Relaxed point defects in Zr3InN (Cmcm)

Each is one defect in a periodic cell, named by the atoms that it adds and removes. Nearby atoms may have rearranged, and its site needn't be the most stable one. Unless it was free, the lattice is the bulk crystal's, which may come from another functional.

One interstitial N atom (In14N15Zr42), relaxed in r2SCAN with the lattice free:
71
Lattice="0 0 9.2271 11.8538 5.9615 0 23.7077 23.8462 0" pbc="T T T"
N 16.935 11.925 0
N 22.018 17.886 0
N 23.731 23.828 0.025
N 27.075 23.828 0.025
Zr 6.771 4.513 0.33
Zr 11.861 10.47 0.322
Zr 15.238 10.47 0.322
Zr 16.945 16.435 0.339
Zr 20.328 16.436 0.33
Zr 33.862 28.358 0.339
Zr 25.403 22.355 0.396
In 5.077 2.957 2.302
Zr 8.461 6.397 2.302
Zr 11.815 6.401 2.302
In 10.168 8.919 2.302
In 13.549 8.951 2.302
Zr 16.938 12.334 2.302
Zr 13.549 12.355 2.302
In 15.278 14.844 2.302
In 18.62 14.873 2.302
Zr 18.638 18.32 2.302
Zr 22.014 18.295 2.302
In 23.675 20.806 2.302
Zr 27.138 24.286 2.302
In 32.187 26.796 2.302
Zr 25.403 22.355 4.209
Zr 6.771 4.513 4.275
Zr 11.861 10.47 4.283
Zr 15.238 10.47 4.283
Zr 16.945 16.435 4.266
Zr 20.328 16.436 4.275
Zr 33.862 28.358 4.266
N 8.462 5.948 4.608
N 13.549 11.913 4.615
N 16.935 11.925 4.605
N 18.637 17.871 4.608
N 22.018 17.886 4.605
N 23.731 23.828 4.58
N 27.075 23.828 4.58
Zr 1.696 1.453 4.904
Zr 10.136 7.396 4.926
Zr 18.63 13.367 4.943
Zr 20.323 19.329 4.943
Zr 28.817 25.281 4.927
Zr 15.233 13.353 4.954
Zr 23.72 19.315 4.954
N 1.696 0.986 6.916
In 3.499 3.032 6.916
Zr 8.451 5.515 6.916
In 11.746 8.993 6.916
Zr 13.549 11.463 6.916
Zr 16.954 11.527 6.916
In 16.917 14.937 6.916
In 20.323 14.929 6.916
Zr 18.648 17.439 6.916
Zr 21.999 17.489 6.916
In 22.035 20.898 6.916
In 25.403 20.933 6.916
Zr 23.747 23.489 6.916
Zr 27.06 23.489 6.916
In 30.483 26.852 6.916
Zr 1.696 1.453 8.928
Zr 10.136 7.396 8.906
Zr 15.233 13.353 8.878
Zr 18.63 13.367 8.889
Zr 20.323 19.329 8.889
Zr 23.72 19.315 8.878
Zr 28.817 25.281 8.906
N 8.462 5.948 9.224
N 13.549 11.913 9.217
N 18.637 17.871 9.224
